Relaxed surfaces of Ag3Pd2Au4 (Cm)

Miller indices refer to the conventional cell with roughly a = 5.0 Å, b = 8.6 Å, c = 7.0 Å, beta = 90.1°. A slab's termination, or an adsorbate's site, needn't be the most stable one. Unless it was free, the lattice is the bulk crystal's, which may come from another functional.

A (001) slab (6 Ag, 8 Au and 4 Pd atoms), relaxed in RPBE with the first 6 atoms held:
18
Lattice="5.0797 0 0 -2.5399 4.4126 0 0 0 26.2817" pbc="T T F"
Au 1.727 0 11.917
Au -0.825 1.48 11.919
Au 1.714 2.932 11.919
Au 3.43 0 14.377
Ag 0.909 1.481 14.362
Ag -1.631 2.932 14.362
Ag 0.838 1.491 7.187
Ag 3.378 2.922 7.187
Au 3.342 0 7.257
Ag 0.02 0 9.551
Pd 2.546 1.477 9.563
Pd 0.006 2.936 9.563
Ag 0.087 0 16.715
Pd 2.631 1.458 16.71
Pd 0.091 2.954 16.71
Au 1.812 0 19.096
Au -0.754 1.492 19.09
Au 1.786 2.921 19.09

A (001) slab with O added as an adsorbate (6 Ag, 8 Au, 1 O and 4 Pd atoms), relaxed in RPBE with the first 12 atoms held:
19
Lattice="5.0797 0 0 -2.5399 4.4126 0 0 0 26.2817" pbc="T T F"
Au 1.812 0 5.936
Au -0.754 1.492 5.942
Au 1.786 2.921 5.942
Ag 0.087 0 8.317
Pd 2.631 1.458 8.322
Pd 0.091 2.954 8.322
Au 3.43 0 10.654
Ag 0.909 1.481 10.669
Ag -1.631 2.932 10.669
Au 1.727 0 13.115
Au -0.825 1.48 13.112
Au 1.714 2.932 13.112
Pd 2.546 1.452 15.48
Pd -0.002 2.909 15.456
Ag -2.508 4.402 15.48
Au 3.312 0.045 17.72
Ag 0.801 1.433 17.897
Ag -1.665 2.928 17.863
O 1.578 3.142 19.095

A (001) slab with O added as an adsorbate (6 Ag, 8 Au, 1 O and 4 Pd atoms), relaxed in RPBE with the first 12 atoms held:
19
Lattice="5.0797 0 0 -2.5399 4.4126 0 0 0 26.2817" pbc="T T F"
Au 1.812 0 5.936
Au -0.754 1.492 5.942
Au 1.786 2.921 5.942
Ag 0.087 0 8.317
Pd 2.631 1.458 8.322
Pd 0.091 2.954 8.322
Au 3.43 0 10.654
Ag 0.909 1.481 10.669
Ag -1.631 2.932 10.669
Au 1.727 0 13.115
Au -0.825 1.48 13.112
Au 1.714 2.932 13.112
Ag 0.031 0 15.47
Pd 2.534 1.472 15.471
Pd -0.006 2.941 15.471
Au 3.345 0 17.741
Ag 0.891 1.505 17.897
Ag -1.649 2.907 17.897
O 4.867 0 19.139

A (001) slab with O added as an adsorbate (6 Ag, 8 Au, 1 O and 4 Pd atoms), relaxed in RPBE with the first 12 atoms held:
19
Lattice="5.0797 0 0 -2.5399 4.4126 0 0 0 26.2817" pbc="T T F"
Au 1.812 0 5.936
Au -0.754 1.492 5.942
Au 1.786 2.921 5.942
Ag 0.087 0 8.317
Pd 2.631 1.458 8.322
Pd 0.091 2.954 8.322
Au 3.43 0 10.654
Ag 0.909 1.481 10.669
Ag -1.631 2.932 10.669
Au 1.727 0 13.115
Au -0.825 1.48 13.112
Au 1.714 2.932 13.112
Pd 0.004 2.912 15.428
Pd 2.566 1.474 15.478
Ag -2.517 4.404 15.503
Au 3.278 0.004 17.739
Ag 0.78 1.411 17.903
Ag 3.281 2.88 17.927
O 0.066 3.093 19.176

A (001) slab with O2H added as an adsorbate (6 Ag, 8 Au, 1 H, 2 O and 4 Pd atoms), relaxed in RPBE with the first 12 atoms held:
21
Lattice="5.0797 0 0 -2.5399 4.4126 0 0 0 26.2817" pbc="T T F"
Au 1.812 0 5.936
Au -0.754 1.492 5.942
Au 1.786 2.921 5.942
Ag 0.087 0 8.317
Pd 2.631 1.458 8.322
Pd 0.091 2.954 8.322
Au 3.43 0 10.654
Ag 0.909 1.481 10.669
Ag -1.631 2.932 10.669
Au 1.727 0 13.115
Au -0.825 1.48 13.112
Au 1.714 2.932 13.112
Ag 0.018 0.007 15.471
Pd 2.529 1.469 15.469
Pd 0.019 2.961 15.49
Ag 3.381 2.902 17.791
Au 0.816 4.329 17.789
Ag 0.884 1.434 17.859
O 4.485 0.708 19.644
O 3.868 1.941 20.192
H 3.123 1.564 20.701

A (001) slab with O2H added as an adsorbate (6 Ag, 8 Au, 1 H, 2 O and 4 Pd atoms), relaxed in RPBE with the first 12 atoms held:
21
Lattice="5.0797 0 0 -2.5399 4.4126 0 0 0 26.2817" pbc="T T F"
Au 1.812 0 5.936
Au -0.754 1.492 5.942
Au 1.786 2.921 5.942
Ag 0.087 0 8.317
Pd 2.631 1.458 8.322
Pd 0.091 2.954 8.322
Au 3.43 0 10.654
Ag 0.909 1.481 10.669
Ag -1.631 2.932 10.669
Au 1.727 0 13.115
Au -0.825 1.48 13.112
Au 1.714 2.932 13.112
Pd 2.537 1.479 15.442
Pd 0.009 2.964 15.487
Ag -2.531 4.405 15.485
Ag 0.787 1.474 17.797
Au 0.754 4.368 17.783
Ag 3.337 2.933 17.855
O 3.257 1.308 19.672
O 1.878 1.372 20.215
H 1.836 0.529 20.709

A (001) slab with O2H added as an adsorbate (6 Ag, 8 Au, 1 H, 2 O and 4 Pd atoms), relaxed in RPBE with the first 12 atoms held:
21
Lattice="5.0797 0 0 -2.5399 4.4126 0 0 0 26.2817" pbc="T T F"
Au 1.812 0 5.936
Au -0.754 1.492 5.942
Au 1.786 2.921 5.942
Ag 0.087 0 8.317
Pd 2.631 1.458 8.322
Pd 0.091 2.954 8.322
Au 3.43 0 10.654
Ag 0.909 1.481 10.669
Ag -1.631 2.932 10.669
Au 1.727 0 13.115
Au -0.825 1.48 13.112
Au 1.714 2.932 13.112
Pd 2.537 1.496 15.469
Pd -0.003 2.916 15.468
Ag -2.521 4.411 15.48
Au 0.748 4.403 17.702
Ag 0.803 1.503 17.883
Ag 3.341 2.903 17.892
O 0.648 0.016 19.699
O 4.333 0.119 20.189
H 1.71 3.698 20.696

A (001) slab with O2H added as an adsorbate (6 Ag, 8 Au, 1 H, 2 O and 4 Pd atoms), relaxed in RPBE with the first 12 atoms held:
21
Lattice="5.0797 0 0 -2.5399 4.4126 0 0 0 26.2817" pbc="T T F"
Ag 0.838 1.491 5.937
Ag 3.378 2.922 5.937
Au 3.342 0 6.007
Ag 0.02 0 8.301
Pd 2.546 1.477 8.313
Pd 0.006 2.936 8.313
Au 1.727 0 10.667
Au -0.825 1.48 10.669
Au 1.714 2.932 10.669
Au 3.43 0 13.127
Ag 0.909 1.481 13.112
Ag -1.631 2.932 13.112
Ag 0.073 0.019 15.465
Pd 2.648 1.461 15.455
Pd 0.071 2.922 15.466
Au 1.812 0.012 17.775
Au 1.78 2.929 17.766
Au -0.758 1.523 17.925
O 4.139 1.479 20.116
O -0.126 0.517 20.773
H 0.659 1.045 21.03
